Relaxed surfaces of OsIr2 (Immm)

Miller indices refer to the conventional cell with roughly a = 2.7 Å, b = 8.1 Å, c = 3.8 Å. A slab's termination, or an adsorbate's site, needn't be the most stable one. Unless it was free, the lattice is the bulk crystal's, which may come from another functional.

A (031) slab (14 Ir and 7 Os atoms), relaxed in r2SCAN+rVV10:
21
Lattice="2.7051 0 0 1.3525 7.0298 0 0 0 27.6775" pbc="T T F"
Ir 2.704 1.581 7.235
Os 1.352 3.891 7.306
Ir 2.705 6.24 7.263
Ir 1.353 2.317 9.426
Ir 2.705 4.709 9.403
Os 1.352 7.025 9.422
Ir 1.352 0.79 11.606
Os 2.705 3.119 11.618
Ir 1.353 5.453 11.64
Ir 1.352 3.909 13.823
Os 2.705 6.24 13.839
Ir 2.706 1.542 13.854
Ir 1.352 7.028 16.037
Os 1.353 2.332 16.06
Ir 2.706 4.661 16.071
Ir 1.353 0.742 18.274
Ir 2.705 3.134 18.252
Os 1.353 5.455 18.255
Os 2.705 1.56 20.371
Ir 1.354 3.87 20.442
Ir 2.705 6.241 20.415

A (101) slab (14 Ir and 7 Os atoms), relaxed in r2SCAN+rVV10:
21
Lattice="4.684 0 0 -2.342 4.0641 0 0 0 27.6303" pbc="T T F"
Ir 2.356 1.34 7.232
Ir 0.014 2.724 7.232
Os 4.669 0 7.284
Os 3.127 0 9.376
Ir 0.781 1.334 9.402
Ir -1.561 2.73 9.402
Os 1.549 0 11.613
Ir 3.898 1.336 11.597
Ir 1.556 2.728 11.597
Os 4.681 0 13.815
Ir 2.339 1.336 13.815
Ir -0.003 2.728 13.815
Os 3.129 0 16.017
Ir 0.78 1.336 16.033
Ir -1.562 2.728 16.033
Ir 3.898 1.334 18.228
Ir 1.556 2.73 18.228
Os 1.552 0 18.254
Os 0.01 0 20.347
Ir 2.323 1.34 20.399
Ir -0.019 2.724 20.399

A (010) slab (8 Ir and 4 Os atoms), relaxed in r2SCAN+rVV10:
12
Lattice="2.7051 0 0 0 3.824 0 0 0 29.241" pbc="T T F"
Ir 0 0 7.284
Os 1.353 1.912 8.512
Ir 0 0 9.867
Ir 1.353 1.912 11.26
Os 0 0 12.569
Ir 1.353 1.912 13.911
Ir 0 0 15.33
Os 1.353 1.912 16.672
Ir 0 0 17.981
Ir 1.353 1.912 19.374
Os 0 0 20.729
Ir 1.353 1.912 21.957

A (051) slab (20 Ir and 10 Os atoms), relaxed in r2SCAN+rVV10:
30
Lattice="2.7051 0 0 1.3525 10.3879 0 0 0 28.8045" pbc="T T F"
Ir 2.705 2.04 7.294
Os 2.706 10.223 7.79
Ir 1.354 7.952 8.19
Ir 2.705 5.646 8.713
Os 1.353 3.369 9.149
Ir 2.705 1.073 9.673
Ir 2.705 9.118 10.193
Os 1.353 6.856 10.656
Ir 2.705 4.586 11.138
Ir 1.353 2.285 11.675
Os 1.353 10.386 12.139
Ir 2.705 8.108 12.64
Ir 1.353 5.812 13.172
Os 2.705 3.532 13.644
Ir 1.353 1.242 14.12
Ir 1.353 9.315 14.685
Os 2.705 7.026 15.161
Ir 1.352 4.746 15.633
Ir 2.705 2.449 16.164
Os 1.352 0.172 16.665
Ir 1.353 8.273 17.13
Ir 2.705 5.971 17.667
Os 1.352 3.702 18.149
Ir 2.705 1.44 18.612
Ir 2.705 9.485 19.131
Os 1.352 7.188 19.656
Ir 2.705 4.912 20.092
Ir 1.351 2.605 20.615
Os 2.704 0.335 21.014
Ir 2.705 8.518 21.51
